Relaxed crystal structures

CrGaB (Cmcm), relaxed in r2SCAN:
{"group": "Cmcm", "cell": {"a": 3.036, "b": 13.416, "c": 3.014}, "sites": [["Cr", "4c", 0, 0.4153, 0.25], ["Ga", "4c", 0, 0.1955, 0.25], ["B", "4c", 0, 0.0321, 0.25]]}

Cr3Ir2Au2 (I4/mmm), relaxed in r2SCAN:
{"group": "I4/mmm", "cell": {"a": 2.774, "c": 27.08}, "sites": [["Cr", "2a", 0, 0, 0], ["Cr", "4e", 0, 0, 0.1332], ["Ir", "4e", 0, 0, 0.4333], ["Au", "4e", 0, 0, 0.2929]]}

Cr3Ir2Au2 (I4/mmm), relaxed in PBEsol:
{"group": "I4/mmm", "cell": {"a": 2.706, "c": 26.853}, "sites": [["Cr", "2a", 0, 0, 0], ["Cr", "4e", 0, 0, 0.1331], ["Ir", "4e", 0, 0, 0.4334], ["Au", "4e", 0, 0, 0.2933]]}

Cr3Os2Ag2 (I4/mmm), relaxed in r2SCAN:
{"group": "I4/mmm", "cell": {"a": 2.84, "c": 25.99}, "sites": [["Cr", "2a", 0, 0, 0], ["Cr", "4e", 0, 0, 0.1287], ["Os", "4e", 0, 0, 0.4346], ["Ag", "4e", 0, 0, 0.2911]]}

Cr2AuB2 (I-4m2), relaxed in r2SCAN:
{"group": "I-4m2", "cell": {"a": 2.967, "c": 23.561}, "sites": [["Cr", "4e", 0, 0, 0.1291], ["Cr", "4f", 0, 0.5, 0.0343], ["B", "4f", 0, 0.5, 0.9394], ["B", "4e", 0, 0, 0.3986], ["Au", "4e", 0, 0, 0.2924]]}

CrIrAu (P4/nmm), relaxed in r2SCAN:
{"group": "P4/nmm", "origin": 2, "cell": {"a": 2.769, "c": 11.811}, "sites": [["Cr", "2c", 0.25, 0.25, 0.7663], ["Ir", "2c", 0.25, 0.25, 0.0813], ["Au", "2c", 0.25, 0.25, 0.4023]]}

WCrSn (P4/nmm), relaxed in r2SCAN:
{"group": "P4/nmm", "origin": 2, "cell": {"a": 3.128, "c": 11.441}, "sites": [["Cr", "2c", 0.25, 0.25, 0.8066], ["W", "2c", 0.25, 0.25, 0.0696], ["Sn", "2c", 0.25, 0.25, 0.3555]]}

WCrSn (I4/mmm), relaxed in r2SCAN:
{"group": "I4/mmm", "cell": {"a": 3.119, "c": 21.461}, "sites": [["Sn", "4e", 0, 0, 0.0676], ["Cr", "4e", 0, 0, 0.3533], ["W", "4e", 0, 0, 0.2127]]}

WCrGe (I4/mmm), relaxed in r2SCAN:
{"group": "I4/mmm", "cell": {"a": 3.056, "c": 19.583}, "sites": [["Ge", "4e", 0, 0, 0.0633], ["Cr", "4e", 0, 0, 0.3661], ["W", "4e", 0, 0, 0.2084]]}

Cr2SiB2 (P-4m2), relaxed in r2SCAN:
{"group": "P-4m2", "cell": {"a": 2.879, "c": 11.538}, "sites": [["Cr", "2e", 0, 0, 0.2727], ["Cr", "2g", 0, 0.5, 0.0717], ["B", "2g", 0, 0.5, 0.8739], ["B", "2f", 0.5, 0.5, 0.2104], ["Si", "2f", 0.5, 0.5, 0.3984]]}

Cr2GeB2 (P-4m2), relaxed in r2SCAN:
{"group": "P-4m2", "cell": {"a": 2.909, "c": 11.924}, "sites": [["Cr", "2e", 0, 0, 0.2617], ["Cr", "2g", 0, 0.5, 0.0689], ["B", "2g", 0, 0.5, 0.8779], ["B", "2f", 0.5, 0.5, 0.2022], ["Ge", "2f", 0.5, 0.5, 0.3946]]}

Cr5Si2B6 (Amm2), relaxed in r2SCAN:
{"group": "Amm2", "cell": {"a": 2.884, "b": 2.918, "c": 28.229}, "sites": [["Cr", "2b", 0.5, 0, 0.0292], ["Cr", "2a", 0, 0, 0.1108], ["Cr", "2a", 0, 0, 0.4707], ["Cr", "2a", 0, 0, 0.8856], ["Cr", "2a", 0, 0, 0.2959], ["B", "2a", 0, 0, 0.5509], ["B", "2b", 0.5, 0, 0.5854], ["B", "2b", 0.5, 0, 0.9491], ["B", "2b", 0.5, 0, 0.4151], ["B", "2b", 0.5, 0, 0.354], ["B", "2b", 0.5, 0, 0.8225], ["Si", "2b", 0.5, 0, 0.6623], ["Si", "2b", 0.5, 0, 0.7454]]}

WCrSi (I4/mmm), relaxed in PBEsol:
{"group": "I4/mmm", "cell": {"a": 2.992, "c": 19.048}, "sites": [["Si", "4e", 0, 0, 0.0614], ["Cr", "4e", 0, 0, 0.3687], ["W", "4e", 0, 0, 0.2058]]}

Cr3Ir2Au2 (P4/mmm), relaxed in r2SCAN:
{"group": "P4/mmm", "cell": {"a": 2.77, "c": 27.093}, "sites": [["Au", "1a", 0, 0, 0], ["Cr", "2h", 0.5, 0.5, 0.0749], ["Ir", "2g", 0, 0, 0.1415], ["Cr", "2h", 0.5, 0.5, 0.2083], ["Ir", "2g", 0, 0, 0.2753], ["Cr", "2h", 0.5, 0.5, 0.3417], ["Au", "2g", 0, 0, 0.4154], ["Au", "1d", 0.5, 0.5, 0.5]]}

Cr3Ir2Au2 (P2/m), relaxed in r2SCAN:
{"group": "P2/m", "cell": {"a": 4.725, "b": 2.792, "c": 15.743, "beta": 89.6}, "sites": [["Au", "1a", 0, 0, 0], ["Au", "1e", 0.5, 0.5, 0], ["Cr", "2m", 0.3396, 0, 0.1593], ["Au", "2n", 0.8351, 0.5, 0.1552], ["Cr", "2m", 0.6856, 0, 0.2984], ["Ir", "2n", 0.1908, 0.5, 0.2999], ["Cr", "2m", 0.3287, 0, 0.4329], ["Ir", "2n", 0.8179, 0.5, 0.4321]]}
